Relaxed point defects in Bi2Ge3O9 (P63/m)

Each is one defect in a periodic cell, named by the atoms that it adds and removes. Nearby atoms may have rearranged, and its site needn't be the most stable one. Unless it was free, the lattice is the bulk crystal's, which may come from another functional.

Fe in place of one Ge atom (Bi12FeGe17O54, charge -2, atomic moments summing to 3.9 μB), loosely relaxed in r2SCAN:
84
Lattice="0 0 9.9035 10.5022 6.0635 0 0 12.1269 0" pbc="T T T"
Bi 7.09 16.194 0.304
Bi 0.03 3.957 0.35
Bi 3.334 10.292 0.378
O 2.636 12.502 0.8
O 2.545 3.507 0.928
O 6.121 6.501 0.949
O 5.971 9.633 0.932
O 1.773 8.079 0.973
O 9.745 12.561 1.02
O 5.146 14.264 1.027
O 8.502 8.304 1.121
O 9.578 15.521 1.068
O 0.423 2.016 2.326
O 9.049 5.703 2.356
Ge 6.496 10.342 2.439
O 1.395 10.753 2.442
O 7.436 13.766 2.408
Ge 2.99 4.198 2.475
O 4.672 4.78 2.539
Ge 5.275 6.469 2.483
Ge 2.2 7.331 2.495
Ge 9.282 7.465 2.466
O 8.163 10.923 2.501
O 5.327 11.71 2.529
Ge 8.773 12.608 2.472
Fe 1.782 12.763 2.504
Ge 5.665 13.449 2.482
Ge 10.198 16.431 2.468
O 1.847 5.591 2.561
O 3.962 7.64 2.557
O 2.53 3.336 3.926
O 6.31 6.48 3.898
O 1.691 8.176 3.937
O 6.056 9.44 3.861
O 8.8 8.107 4.047
O 9.689 12.63 3.961
O 5.249 14.216 4.002
O 9.572 15.666 3.953
O 2.647 12.474 4.175
Bi 0.034 4.018 4.633
Bi 6.953 4.035 4.649
Bi 3.395 10.245 4.57
Bi 6.995 8.076 5.221
Bi 10.482 14.196 5.233
Bi 3.477 14.02 5.299
O 5.187 4.048 5.86
O 0.833 5.591 5.926
O 4.429 8.688 5.903
O 8.775 10.02 5.927
O 4.357 11.646 5.945
O 0.998 2.676 6.022
O 7.619 5.563 6.048
O 1.783 9.954 5.978
O 7.934 14.733 5.979
O 9.306 7.287 7.293
O 9.999 16.551 7.312
Ge 0.476 1.774 7.421
Ge 4.838 4.801 7.406
Ge 1.728 5.616 7.436
Ge 8.692 5.609 7.422
Ge 3.984 7.931 7.415
Ge 1.257 10.801 7.413
Ge 8.344 10.784 7.44
Ge 5.249 11.619 7.443
O 1.633 12.528 7.358
O 5.149 6.545 7.498
O 2.31 7.31 7.465
O 6.575 10.454 7.486
O 8.678 12.525 7.458
O 5.864 13.311 7.469
Ge 7.521 13.901 7.464
O 3.081 4.477 7.553
O 5.522 3.914 8.744
O 0.729 5.531 8.872
O 4.401 8.804 8.868
O 8.819 9.903 8.872
O 1.656 10.031 8.93
O 4.242 11.684 8.864
O 8.043 14.71 8.931
O 0.925 2.476 8.957
O 7.935 5.638 8.999
Bi 0.013 8.052 9.627
Bi 6.889 8.129 9.612
Bi 3.438 14.039 9.565

Fe in place of one Ge atom (Bi12FeGe17O54, atomic moments summing to 3.8 μB), loosely relaxed in r2SCAN:
84
Lattice="0 0 9.9035 10.5022 6.0635 0 0 12.1269 0" pbc="T T T"
Bi 3.482 10.09 0.294
Bi 10.499 10.109 0.308
Bi 7.014 16.167 0.305
O 2.623 12.622 0.92
O 2.545 3.531 0.965
O 6.233 6.509 0.999
O 1.75 8.173 0.991
O 8.735 8.216 1.023
O 6.019 9.521 0.991
O 9.746 12.599 1.016
O 5.169 14.267 1.013
O 9.553 15.589 1.003
O 0.544 1.722 2.443
O 1.287 10.83 2.445
Ge 3.005 4.279 2.482
O 4.687 4.831 2.522
O 1.847 5.649 2.525
O 8.959 5.67 2.478
Ge 5.302 6.516 2.483
Ge 2.212 7.38 2.483
Ge 9.291 7.405 2.477
O 3.98 7.692 2.488
Ge 6.482 10.349 2.461
O 8.156 10.916 2.451
O 5.306 11.709 2.457
Fe 1.836 12.599 2.474
Ge 8.776 12.598 2.473
Ge 5.675 13.443 2.471
O 7.441 13.764 2.454
Ge 10.09 16.4 2.469
O 2.529 3.442 3.945
O 6.281 6.527 3.934
O 6.042 9.512 3.932
O 9.552 15.574 3.925
O 1.732 8.197 3.955
O 8.793 8.196 3.966
O 9.707 12.586 3.957
O 5.186 14.222 3.959
O 2.574 12.585 4.058
Bi 0.003 4.039 4.643
Bi 7.006 4.046 4.649
Bi 3.469 10.1 4.655
Bi 7.034 8.094 5.234
Bi 10.491 14.143 5.245
Bi 3.468 2.028 5.289
O 5.271 3.928 5.948
O 0.767 5.597 5.949
O 8.771 9.988 5.949
O 4.259 11.671 5.943
O 0.972 2.621 5.976
O 7.762 5.594 5.955
O 4.46 8.682 5.959
O 1.76 9.979 5.964
O 7.967 14.733 5.958
Ge 0.487 1.782 7.435
O 3.035 4.424 7.443
Ge 4.802 4.747 7.425
Ge 1.707 5.599 7.426
Ge 8.706 5.599 7.429
O 5.158 6.478 7.413
O 2.318 7.284 7.425
O 9.311 7.29 7.431
Ge 3.996 7.845 7.424
O 6.525 10.492 7.423
Ge 1.286 10.805 7.433
Ge 8.292 10.802 7.425
Ge 5.2 11.666 7.422
O 1.643 12.538 7.433
O 8.651 12.535 7.425
O 5.814 13.353 7.44
Ge 7.495 13.906 7.429
O 10.025 16.55 7.434
O 0.967 2.603 8.907
O 5.285 3.921 8.892
O 0.751 5.593 8.892
O 7.76 5.593 8.901
O 4.461 8.653 8.907
O 1.758 9.966 8.895
O 8.775 9.978 8.892
O 4.237 11.649 8.884
O 7.971 14.726 8.902
Bi 3.468 2.071 9.568
Bi 0.004 8.086 9.606
Bi 7.01 8.076 9.618

Fe in place of one Ge atom (Bi12FeGe17O54, charge +2, atomic moments summing to 1.9 μB), loosely relaxed in r2SCAN:
84
Lattice="0 0 9.9035 10.5022 6.0635 0 0 12.1269 0" pbc="T T T"
Bi 3.536 10.028 0.263
Bi 10.471 10.128 0.278
Bi 7.045 16.17 0.307
O 2.557 3.48 1.003
O 6.284 6.539 1.018
O 1.727 8.235 1.014
O 8.777 8.183 0.99
O 6.029 9.516 1.004
O 9.745 12.59 1.002
O 5.223 14.274 1.013
O 9.543 15.595 0.979
O 2.69 12.635 1.126
O 0.473 1.448 2.475
Ge 3.027 4.316 2.476
O 4.706 4.854 2.483
O 8.806 5.616 2.466
O 1.855 5.665 2.477
Ge 5.314 6.544 2.477
Ge 9.109 7.348 2.474
Ge 2.213 7.395 2.476
O 3.981 7.711 2.477
Ge 6.482 10.355 2.475
O 1.177 10.934 2.464
O 8.164 10.905 2.477
O 5.318 11.725 2.473
Fe 1.783 12.533 2.476
Ge 8.796 12.582 2.474
Ge 5.722 13.446 2.475
O 7.48 13.775 2.476
Ge 9.953 16.375 2.475
O 2.677 12.628 3.834
O 2.553 3.47 3.941
O 6.288 6.542 3.934
O 1.727 8.237 3.936
O 6.029 9.518 3.948
O 9.748 12.594 3.945
O 5.222 14.268 3.94
O 8.78 8.179 3.962
O 9.545 15.608 3.979
Bi 7.041 16.17 4.646
Bi 3.539 10.028 4.689
Bi 10.472 10.128 4.67
Bi 3.598 2.223 5.322
Bi 0.019 8.059 5.272
Bi 7.012 8.091 5.264
O 5.211 3.889 5.939
O 0.76 5.617 5.949
O 4.224 11.67 5.94
O 0.984 2.634 5.967
O 7.734 5.585 5.974
O 4.506 8.615 5.957
O 1.788 9.958 5.965
O 8.743 9.991 5.953
O 7.953 14.729 5.956
Ge 0.506 1.782 7.427
O 3.013 4.385 7.431
Ge 4.777 4.73 7.427
Ge 1.694 5.583 7.425
Ge 8.721 5.595 7.427
O 5.17 6.439 7.432
O 2.335 7.258 7.423
O 9.325 7.284 7.422
Ge 4.008 7.804 7.428
O 6.484 10.516 7.426
Ge 1.304 10.8 7.426
Ge 8.251 10.809 7.426
Ge 5.161 11.695 7.427
O 1.654 12.534 7.427
O 8.628 12.536 7.43
O 5.773 13.389 7.429
Ge 7.478 13.906 7.428
O 10.038 16.543 7.425
O 0.984 2.63 8.89
O 5.216 3.886 8.912
O 0.756 5.616 8.899
O 7.741 5.587 8.884
O 4.502 8.613 8.902
O 1.786 9.957 8.889
O 8.744 9.984 8.894
O 4.224 11.667 8.914
O 7.956 14.732 8.896
Bi 3.601 2.227 9.531
Bi 0.019 8.057 9.582
Bi 7.009 8.088 9.592

Fe in place of one Ge atom (Bi12FeGe17O54, charge +4), loosely relaxed in r2SCAN:
84
Lattice="0 0 9.9035 10.5022 6.0635 0 0 12.1269 0" pbc="T T T"
Bi 0.011 4.056 0.254
Bi 7.075 4.094 0.267
Bi 3.525 9.975 0.288
O 2.71 3.969 0.705
O 5.954 6.363 0.783
O 1.877 8 0.936
O 9.884 12.512 1.03
O 5.914 9.306 1.15
O 9.634 15.526 1.072
O 8.526 8.012 1.177
O 5.126 14.58 1.171
O 2.84 13.172 1.285
O 0.808 11.521 2.221
O 5.345 11.776 2.153
O 7.531 13.78 2.295
Ge 3.094 4.287 2.386
Ge 5.243 6.561 2.372
Ge 6.451 10.388 2.433
O 8.152 10.882 2.36
Ge 8.812 12.548 2.422
Ge 5.772 13.476 2.382
O 8.474 5.452 2.509
Ge 2.179 7.314 2.531
Ge 9.851 16.45 2.52
O 0.52 0.748 2.61
Ge 8.307 7.211 2.704
O 3.934 7.685 2.693
O 1.911 5.563 2.821
Fe 2.179 13.295 2.752
O 4.698 4.904 2.855
O 2.519 2.861 3.375
O 6.593 7.071 3.425
O 1.592 8.368 3.808
O 9.692 12.58 3.944
O 5.433 14.039 4.027
O 8.872 8.13 4.09
O 6.071 9.844 4.075
O 2.796 12.526 4.057
O 9.557 15.715 4.078
Bi 3.497 10.026 4.694
Bi 10.454 10.136 4.67
Bi 7.137 16.056 4.665
Bi 0.001 8.045 5.268
Bi 7.07 8.408 5.351
Bi 3.917 13.975 5.463
O 5.245 3.783 5.928
O 0.804 5.625 5.897
O 8.008 14.596 5.936
O 1.049 2.735 5.982
O 7.654 5.539 5.99
O 4.509 8.66 5.959
O 8.701 10.033 5.961
O 4.288 11.705 5.975
O 1.849 9.885 6.052
O 5.179 6.449 7.328
O 9.366 7.326 7.305
O 1.695 12.521 7.337
Ge 0.565 1.788 7.383
Ge 4.824 4.734 7.356
Ge 1.714 5.543 7.396
Ge 8.732 5.65 7.377
O 2.329 7.229 7.43
Ge 3.993 7.791 7.403
O 5.787 13.35 7.402
O 10.03 16.575 7.365
O 3.062 4.381 7.502
O 6.509 10.45 7.457
Ge 1.292 10.795 7.454
Ge 8.274 10.789 7.511
Ge 5.195 11.636 7.504
Ge 7.504 13.886 7.46
O 8.631 12.503 7.559
O 5.332 3.878 8.815
O 0.667 5.558 8.801
O 1.05 2.586 8.889
O 7.812 5.684 8.889
O 4.485 8.617 8.873
O 8.759 9.879 8.927
O 1.725 9.965 8.95
O 4.225 11.619 8.949
O 8.004 14.766 8.878
Bi 3.616 2.424 9.454
Bi 0.086 8.038 9.607
Bi 6.96 8.001 9.585

Fe in place of one Ge atom (Bi12FeGe17O54, charge -4, atomic moments summing to 3.9 μB), loosely relaxed in r2SCAN:
84
Lattice="0 0 9.9035 10.5022 6.0635 0 0 12.1269 0" pbc="T T T"
Bi 0.106 3.981 0.354
Bi 3.291 10.262 0.475
Bi 7.413 16.296 0.46
O 5.902 9.859 0.786
O 2.536 3.458 0.93
O 5.938 6.53 0.878
O 1.818 8.114 0.94
O 2.757 12.457 0.884
O 5.23 14.055 0.878
O 9.566 15.713 1.121
O 9.857 12.707 1.152
O 7.834 8.502 1.64
O 0.1 1.656 1.997
O 8.504 5.701 2.335
Ge 6.721 10.133 2.338
Fe 1.474 12.383 2.385
Ge 5.701 13.332 2.407
O 7.457 13.79 2.436
Ge 2.938 4.209 2.47
O 4.618 4.784 2.536
O 1.839 5.638 2.497
Ge 5.229 6.473 2.484
Ge 2.169 7.399 2.498
Ge 8.952 7.439 2.547
O 2.372 10.413 2.47
O 8.308 10.93 2.491
Ge 8.805 12.642 2.546
O 3.937 7.668 2.615
O 5.559 11.6 2.635
Ge 10.124 16.764 2.597
O 6.135 9.35 3.79
O 5.108 14.247 3.783
O 2.389 3.303 3.86
O 6.254 6.469 3.916
O 1.605 8.143 3.969
O 9.437 15.673 3.962
O 2.564 12.415 4.116
O 9.618 12.649 4.104
O 8.865 8.029 4.214
Bi 3.438 10.353 4.393
Bi 6.955 4.022 4.6
Bi 10.468 10.186 4.751
Bi 3.465 13.973 5.191
Bi 6.904 8.059 5.283
Bi 10.422 14.301 5.282
O 5.061 4.092 5.653
O 4.644 11.882 5.714
O 1.002 5.604 5.935
O 4.614 8.511 5.916
O 1.914 9.939 6.041
O 7.549 5.524 6.089
O 8.781 10.171 6.087
O 7.751 14.762 6.067
O 0.989 2.839 6.155
O 10.03 16.595 7.148
O 9.256 7.314 7.215
Ge 4.997 4.653 7.306
O 1.568 12.564 7.264
Ge 0.419 1.796 7.424
Ge 8.706 5.614 7.396
Ge 4.142 7.771 7.409
Ge 1.308 10.814 7.421
Ge 5.177 11.69 7.363
Ge 1.876 5.52 7.458
O 2.462 7.205 7.53
O 5.293 6.374 7.576
O 6.503 10.518 7.582
Ge 8.26 10.941 7.583
O 8.459 12.688 7.582
O 3.251 4.394 7.717
Ge 7.288 14.177 7.671
O 5.731 13.345 7.8
O 6.111 3.72 8.298
O 3.86 11.589 8.496
O 0.789 5.431 8.83
O 4.549 8.594 8.896
O 0.84 2.386 9.018
O 8.781 10.025 9.002
O 1.469 10.123 9.029
O 8.187 5.67 9.077
O 8.2 14.731 9.097
Bi 3.464 13.932 9.531
Bi 6.665 8.219 9.571
Bi 10.487 14.252 9.648

Fe in place of one Ge atom (Bi12FeGe17O54, charge -3, atomic moments summing to 1 μB), loosely relaxed in r2SCAN:
84
Lattice="0 0 9.9035 10.5022 6.0635 0 0 12.1269 0" pbc="T T T"
Bi 10.468 10.092 0.356
Bi 3.299 10.171 0.386
Bi 7.416 16.301 0.438
O 6.104 9.927 0.78
O 2.452 12.293 0.767
O 5.061 13.875 0.886
O 2.493 3.441 0.965
O 6.165 6.675 1.016
O 1.723 8.151 1.011
O 9.714 12.633 1.089
O 9.564 15.669 1.115
O 8.505 8.48 1.219
O 0.449 1.493 2.244
O 8.664 5.713 2.33
O 4.607 4.848 2.402
Ge 6.599 10.307 2.415
O 7.373 13.79 2.445
Ge 2.933 4.238 2.462
O 1.811 5.656 2.525
Ge 5.254 6.532 2.501
Ge 2.163 7.403 2.533
Ge 9.205 7.436 2.465
O 2.468 10.457 2.49
Fe 1.567 12.119 2.461
Ge 5.612 13.362 2.45
Ge 10.152 16.713 2.529
O 3.926 7.693 2.567
O 8.226 10.963 2.649
Ge 8.754 12.672 2.552
O 5.437 11.63 2.8
O 6.148 9.087 3.558
O 5.006 14.285 3.799
O 2.405 3.398 3.905
O 6.197 6.383 3.987
O 1.677 8.19 4.019
O 9.665 12.75 4.043
O 9.541 15.757 3.957
O 8.88 8.08 4.084
O 2.406 12.346 4.175
Bi 3.45 10.257 4.497
Bi 6.879 4.053 4.623
Bi 10.493 10.201 4.719
Bi 6.984 8.017 5.229
Bi 3.335 13.974 5.186
Bi 10.447 14.35 5.291
O 5.029 4.062 5.707
O 4.53 11.855 5.737
O 4.667 8.51 5.931
O 0.937 5.582 6.027
O 8.738 10.196 5.987
O 0.958 2.742 6.065
O 7.557 5.573 6.052
O 1.9 9.946 6.064
O 7.764 14.855 6.099
O 10.032 16.604 7.148
O 9.226 7.321 7.201
Ge 0.384 1.807 7.417
Ge 4.952 4.637 7.359
Ge 8.697 5.611 7.377
Ge 4.202 7.777 7.439
Ge 5.144 11.711 7.37
O 1.554 12.574 7.379
Ge 1.863 5.564 7.523
O 2.506 7.226 7.518
O 6.487 10.56 7.534
Ge 1.301 10.819 7.451
Ge 8.233 10.991 7.474
O 8.445 12.733 7.517
O 5.299 6.346 7.619
O 5.688 13.38 7.723
Ge 7.258 14.2 7.664
O 3.206 4.386 7.756
O 6.104 3.722 8.332
O 3.85 11.554 8.526
O 0.804 5.546 8.926
O 4.616 8.609 8.915
O 8.787 10.079 8.879
O 0.79 2.48 8.981
O 1.49 10.014 8.999
O 8.197 5.66 9.063
O 8.164 14.694 9.125
Bi 6.872 8.266 9.587
Bi 3.247 13.884 9.581
Bi 10.46 14.158 9.621

Fe in place of one Ge atom (Bi12FeGe17O54, charge -1, atomic moments summing to 4.8 μB), loosely relaxed in r2SCAN:
84
Lattice="0 0 9.9035 10.5022 6.0635 0 0 12.1269 0" pbc="T T T"
Bi 0.021 3.976 0.316
Bi 3.419 10.213 0.325
Bi 7.063 16.188 0.302
O 2.822 12.568 0.943
O 2.546 3.499 0.957
O 6.139 6.522 0.958
O 1.753 8.128 0.979
O 5.987 9.583 0.968
O 9.742 12.544 1
O 5.216 14.304 1.015
O 8.578 8.279 1.077
O 9.513 15.491 1.064
O 0.419 1.755 2.386
O 8.871 5.664 2.381
O 1.199 10.851 2.436
O 7.466 13.76 2.43
Ge 2.996 4.244 2.478
O 4.673 4.817 2.53
O 1.845 5.626 2.545
Ge 5.275 6.506 2.482
Ge 2.193 7.364 2.49
Ge 9.207 7.411 2.472
O 3.956 7.679 2.547
Ge 6.5 10.346 2.457
O 8.178 10.901 2.505
O 5.351 11.724 2.493
Fe 1.794 12.631 2.474
Ge 8.788 12.587 2.468
Ge 5.697 13.459 2.472
Ge 10.03 16.411 2.476
O 2.523 3.371 3.918
O 6.287 6.52 3.912
O 1.679 8.226 3.922
O 6.033 9.493 3.91
O 9.725 12.619 3.944
O 8.758 8.14 4.013
O 2.787 12.53 4.026
O 5.265 14.253 3.974
O 9.516 15.653 3.985
Bi 0.025 4.036 4.647
Bi 6.957 4.039 4.648
Bi 3.484 10.165 4.622
Bi 6.99 8.082 5.246
Bi 10.48 14.182 5.242
Bi 3.505 14.077 5.263
O 5.18 4.024 5.867
O 0.825 5.606 5.922
O 4.45 8.641 5.91
O 8.776 10.025 5.931
O 4.356 11.638 5.939
O 1.001 2.682 6.014
O 1.827 9.943 5.999
O 7.923 14.724 5.965
O 7.621 5.569 6.05
O 9.32 7.287 7.303
O 1.649 12.532 7.339
O 10.016 16.555 7.305
Ge 0.493 1.775 7.418
Ge 4.822 4.78 7.408
Ge 1.719 5.603 7.432
Ge 8.702 5.608 7.423
Ge 3.976 7.892 7.422
Ge 1.276 10.804 7.416
Ge 8.335 10.794 7.439
Ge 5.245 11.633 7.441
O 3.062 4.458 7.543
O 5.141 6.52 7.51
O 2.301 7.3 7.477
O 6.568 10.464 7.487
O 8.671 12.533 7.459
O 5.846 13.324 7.476
Ge 7.51 13.907 7.455
O 5.461 3.898 8.771
O 0.716 5.537 8.866
O 4.416 8.786 8.858
O 8.814 9.918 8.875
O 4.234 11.675 8.863
O 8.03 14.728 8.914
O 0.944 2.483 8.955
O 7.917 5.637 8.988
O 1.669 10.064 8.953
Bi 6.932 8.109 9.604
Bi 3.5 14.105 9.585
Bi 10.5 14.113 9.619

Fe in place of one Ge atom (Bi12FeGe17O54, charge +1, atomic moments summing to 2.8 μB), relaxed in r2SCAN:
84
Lattice="0 0 9.9035 10.5022 6.0635 0 0 12.1269 0" pbc="T T T"
Bi 3.513 10.037 0.282
Bi 10.477 10.113 0.286
Bi 7.041 16.168 0.311
O 2.56 3.55 0.964
O 6.246 6.522 1.003
O 1.746 8.198 0.998
O 8.753 8.194 1.005
O 6.021 9.504 1.001
O 9.756 12.587 1.013
O 5.209 14.294 1.016
O 9.532 15.578 1.005
O 2.713 12.718 1.088
O 0.516 1.615 2.424
O 7.466 13.765 2.445
Ge 3.017 4.315 2.476
O 4.698 4.852 2.513
O 8.872 5.637 2.469
O 1.844 5.664 2.516
Ge 5.309 6.539 2.482
Ge 2.207 7.393 2.486
Ge 9.212 7.365 2.471
O 3.976 7.707 2.501
Ge 6.484 10.349 2.465
O 1.199 10.88 2.508
O 8.164 10.903 2.455
O 5.319 11.719 2.451
Fe 1.812 12.596 2.48
Ge 8.788 12.583 2.471
Ge 5.706 13.444 2.464
Ge 10.021 16.38 2.486
O 2.549 3.455 3.931
O 6.292 6.54 3.93
O 6.04 9.52 3.944
O 2.689 12.639 3.889
O 5.236 14.248 3.948
O 1.717 8.216 3.953
O 8.796 8.183 3.959
O 9.715 12.584 3.957
O 9.508 15.579 3.959
Bi 7.034 16.167 4.641
Bi 3.505 10.038 4.672
Bi 10.485 10.119 4.659
Bi 7.032 8.092 5.247
Bi 3.569 2.157 5.296
Bi 10.49 14.133 5.261
O 5.225 3.897 5.935
O 0.766 5.607 5.946
O 8.751 9.99 5.95
O 4.226 11.661 5.94
O 0.981 2.63 5.967
O 7.742 5.582 5.968
O 4.484 8.634 5.958
O 1.773 9.96 5.966
O 7.948 14.728 5.964
Ge 0.501 1.779 7.425
O 3.02 4.397 7.445
Ge 4.787 4.727 7.424
Ge 1.695 5.584 7.426
Ge 8.716 5.594 7.425
O 5.166 6.446 7.422
O 2.328 7.262 7.434
O 9.321 7.283 7.413
Ge 4.003 7.811 7.427
O 6.493 10.506 7.424
Ge 1.296 10.797 7.43
Ge 8.26 10.803 7.425
Ge 5.163 11.678 7.425
O 1.648 12.529 7.417
O 8.626 12.533 7.426
O 5.777 13.37 7.433
Ge 7.472 13.901 7.433
O 10.031 16.541 7.426
O 0.974 2.607 8.899
O 5.252 3.895 8.902
O 0.739 5.599 8.888
O 7.758 5.588 8.894
O 4.479 8.622 8.906
O 1.768 9.965 8.899
O 8.748 9.977 8.892
O 4.218 11.651 8.905
O 7.957 14.721 8.903
Bi 3.554 2.19 9.549
Bi 0.006 8.073 9.601
Bi 7.01 8.075 9.601

Fe in place of one Ge atom (Bi12FeGe17O54, charge +3, atomic moments summing to 0.9 μB), loosely relaxed in r2SCAN:
84
Lattice="0 0 9.9035 10.5022 6.0635 0 0 12.1269 0" pbc="T T T"
Bi 0.023 4.049 0.256
Bi 7.083 4.09 0.276
Bi 3.512 9.99 0.291
O 2.718 3.97 0.699
O 5.94 6.372 0.782
O 1.889 7.976 0.915
O 9.899 12.52 1.043
O 9.653 15.519 1.088
O 8.521 8.006 1.177
O 5.917 9.302 1.163
O 5.143 14.576 1.171
O 2.82 13.164 1.256
O 0.788 11.535 2.209
O 5.351 11.771 2.167
O 8.16 10.883 2.348
O 7.527 13.773 2.297
Ge 3.089 4.269 2.387
Ge 5.237 6.56 2.372
Ge 6.462 10.384 2.437
Ge 8.815 12.552 2.425
Ge 5.763 13.478 2.395
O 8.473 5.449 2.509
Ge 2.171 7.305 2.518
Ge 9.858 16.454 2.531
O 0.475 0.772 2.608
Ge 8.308 7.206 2.705
O 3.925 7.681 2.699
Fe 2.151 13.267 2.729
O 1.908 5.555 2.818
O 4.69 4.905 2.855
O 2.526 2.848 3.369
O 6.59 7.06 3.429
O 1.564 8.359 3.781
O 2.821 12.525 4.042
O 9.669 12.58 3.959
O 5.423 14.037 4.04
O 8.863 8.132 4.09
O 6.098 9.845 4.083
O 9.555 15.72 4.087
Bi 3.513 10.026 4.684
Bi 10.46 10.138 4.663
Bi 7.108 16.06 4.673
Bi 10.5 14.117 5.264
Bi 7.073 8.402 5.357
Bi 3.866 13.959 5.459
O 5.265 3.813 5.939
O 0.818 5.623 5.889
O 8.003 14.606 5.941
O 1.038 2.738 5.982
O 7.671 5.558 5.972
O 4.511 8.656 5.963
O 1.848 9.896 6.028
O 8.709 10.035 5.963
O 4.292 11.692 5.977
O 9.365 7.327 7.306
O 1.694 12.524 7.319
Ge 0.563 1.79 7.383
Ge 4.835 4.738 7.368
Ge 1.719 5.545 7.392
Ge 8.73 5.65 7.372
O 5.181 6.459 7.351
O 2.33 7.234 7.438
Ge 3.995 7.801 7.411
Ge 1.298 10.796 7.436
O 5.797 13.341 7.418
O 10.034 16.579 7.354
O 3.069 4.391 7.498
O 6.516 10.45 7.459
Ge 8.282 10.79 7.511
Ge 5.197 11.633 7.504
Ge 7.505 13.889 7.463
O 8.636 12.505 7.555
O 5.337 3.891 8.832
O 0.664 5.549 8.792
O 1.042 2.576 8.892
O 7.817 5.676 8.884
O 4.478 8.634 8.877
O 8.766 9.886 8.929
O 1.73 9.979 8.936
O 8.003 14.76 8.885
O 4.237 11.623 8.954
Bi 3.632 2.4 9.475
Bi 0.088 8.04 9.606
Bi 6.951 8.004 9.591

Ni in place of one Ge atom (Bi12Ge17NiO54, charge -2, atomic moments summing to 1.9 μB), loosely relaxed in r2SCAN:
84
Lattice="0 0 9.9035 10.5022 6.0635 0 0 12.1269 0" pbc="T T T"
Bi 0.025 3.98 0.341
Bi 7.008 4.048 0.304
Bi 3.369 10.263 0.389
O 2.682 12.484 0.872
O 2.543 3.471 0.956
O 6.207 6.503 0.996
O 1.738 8.128 0.989
O 8.654 8.236 1.011
O 6.019 9.562 0.986
O 9.725 12.596 1.008
O 5.194 14.248 0.999
O 9.58 15.583 1.027
O 0.475 2.038 2.42
Ge 2.98 4.216 2.476
O 4.665 4.795 2.488
O 1.834 5.607 2.491
O 9.112 5.724 2.455
Ge 5.275 6.48 2.479
Ge 2.198 7.343 2.481
Ge 9.325 7.491 2.467
O 3.961 7.655 2.491
Ge 6.506 10.344 2.466
O 1.411 10.701 2.485
O 8.177 10.918 2.478
O 5.339 11.71 2.493
Ge 8.781 12.606 2.477
Ni 1.716 12.664 2.481
Ge 5.673 13.451 2.478
O 7.445 13.766 2.464
Ge 10.201 16.406 2.474
O 6.242 6.494 3.941
O 6.036 9.505 3.918
O 9.57 15.59 3.922
O 2.536 3.438 3.976
O 1.728 8.134 3.967
O 8.723 8.196 3.975
O 9.71 12.599 3.957
O 5.209 14.239 3.968
O 2.679 12.48 4.086
Bi 0.023 4 4.62
Bi 6.993 4.041 4.646
Bi 3.369 10.26 4.558
Bi 6.97 8.095 5.232
Bi 10.495 14.155 5.24
Bi 3.445 14.023 5.265
O 7.756 5.592 5.949
O 4.429 8.74 5.943
O 1.722 10.002 5.939
O 8.775 9.985 5.942
O 0.956 2.587 5.962
O 5.307 3.974 5.956
O 0.774 5.576 5.956
O 4.29 11.667 5.957
O 7.97 14.729 5.959
Ge 0.473 1.773 7.428
O 3.055 4.466 7.445
Ge 4.815 4.786 7.426
Ge 1.719 5.626 7.432
Ge 8.689 5.601 7.424
O 5.15 6.527 7.435
O 2.316 7.316 7.429
O 9.299 7.286 7.405
Ge 3.996 7.926 7.426
O 6.561 10.469 7.445
Ge 1.262 10.799 7.425
Ge 8.33 10.79 7.428
Ge 5.229 11.63 7.427
O 1.631 12.527 7.415
O 8.672 12.531 7.437
O 5.85 13.319 7.431
Ge 7.511 13.899 7.434
O 10.002 16.546 7.419
O 0.949 2.546 8.919
O 5.345 3.955 8.87
O 0.768 5.566 8.902
O 7.782 5.6 8.915
O 4.426 8.738 8.912
O 1.719 10.002 8.911
O 8.798 9.953 8.887
O 4.267 11.667 8.881
O 7.98 14.722 8.909
Bi 0.001 8.081 9.619
Bi 6.938 8.108 9.61
Bi 3.437 14.025 9.593

Ni in place of one Ge atom (Bi12Ge17NiO54, atomic moments summing to 3.7 μB), loosely relaxed in r2SCAN:
84
Lattice="0 0 9.9035 10.5022 6.0635 0 0 12.1269 0" pbc="T T T"
Bi 0 4.028 0.3
Bi 3.466 10.119 0.298
Bi 7.016 16.176 0.303
O 2.545 3.467 0.99
O 6.231 6.521 1
O 1.736 8.192 0.998
O 8.716 8.208 1.013
O 6.007 9.532 1
O 2.744 12.586 0.96
O 9.739 12.585 1.006
O 5.227 14.279 1.007
O 9.537 15.582 1.008
O 0.484 1.645 2.465
Ge 3.005 4.274 2.477
O 4.685 4.83 2.488
O 1.849 5.645 2.486
O 8.87 5.645 2.47
Ge 5.291 6.519 2.477
Ge 2.207 7.38 2.477
Ge 9.24 7.38 2.475
O 3.972 7.696 2.477
Ge 6.484 10.351 2.472
O 1.246 10.839 2.475
O 8.164 10.904 2.474
O 5.328 11.725 2.473
Ni 1.852 12.582 2.476
Ge 8.787 12.586 2.474
Ge 5.703 13.453 2.476
O 7.468 13.766 2.469
Ge 10.048 16.414 2.474
O 2.54 3.445 3.949
O 6.243 6.525 3.946
O 8.732 8.199 3.948
O 6.011 9.526 3.942
O 9.733 12.585 3.947
O 9.535 15.584 3.941
O 1.733 8.197 3.953
O 2.736 12.58 3.998
O 5.234 14.267 3.954
Bi -0.001 4.028 4.649
Bi 7.012 4.049 4.648
Bi 3.464 10.123 4.653
Bi 6.999 8.091 5.239
Bi 10.494 14.144 5.245
Bi 3.522 2.042 5.271
O 8.768 9.984 5.949
O 0.979 2.604 5.96
O 5.272 3.929 5.953
O 0.758 5.585 5.951
O 7.749 5.605 5.957
O 4.444 8.689 5.955
O 1.751 9.989 5.955
O 4.263 11.667 5.955
O 7.969 14.733 5.956
Ge 0.497 1.781 7.428
O 3.033 4.427 7.433
Ge 4.797 4.753 7.426
Ge 1.703 5.597 7.425
Ge 8.7 5.61 7.426
O 5.141 6.489 7.429
O 2.304 7.288 7.424
O 9.319 7.293 7.42
Ge 3.979 7.858 7.427
O 6.533 10.488 7.43
Ge 1.277 10.808 7.428
Ge 8.301 10.8 7.426
Ge 5.212 11.661 7.427
O 1.651 12.535 7.426
O 8.651 12.535 7.429
O 5.819 13.351 7.43
Ge 7.499 13.91 7.429
O 10.016 16.555 7.427
O 0.977 2.594 8.903
O 5.281 3.92 8.892
O 0.756 5.584 8.897
O 7.756 5.607 8.9
O 4.442 8.683 8.903
O 1.75 9.986 8.898
O 8.776 9.974 8.894
O 4.259 11.662 8.896
O 7.972 14.731 8.902
Bi 3.521 2.049 9.584
Bi 6.992 8.088 9.615
Bi 10.498 14.143 9.608
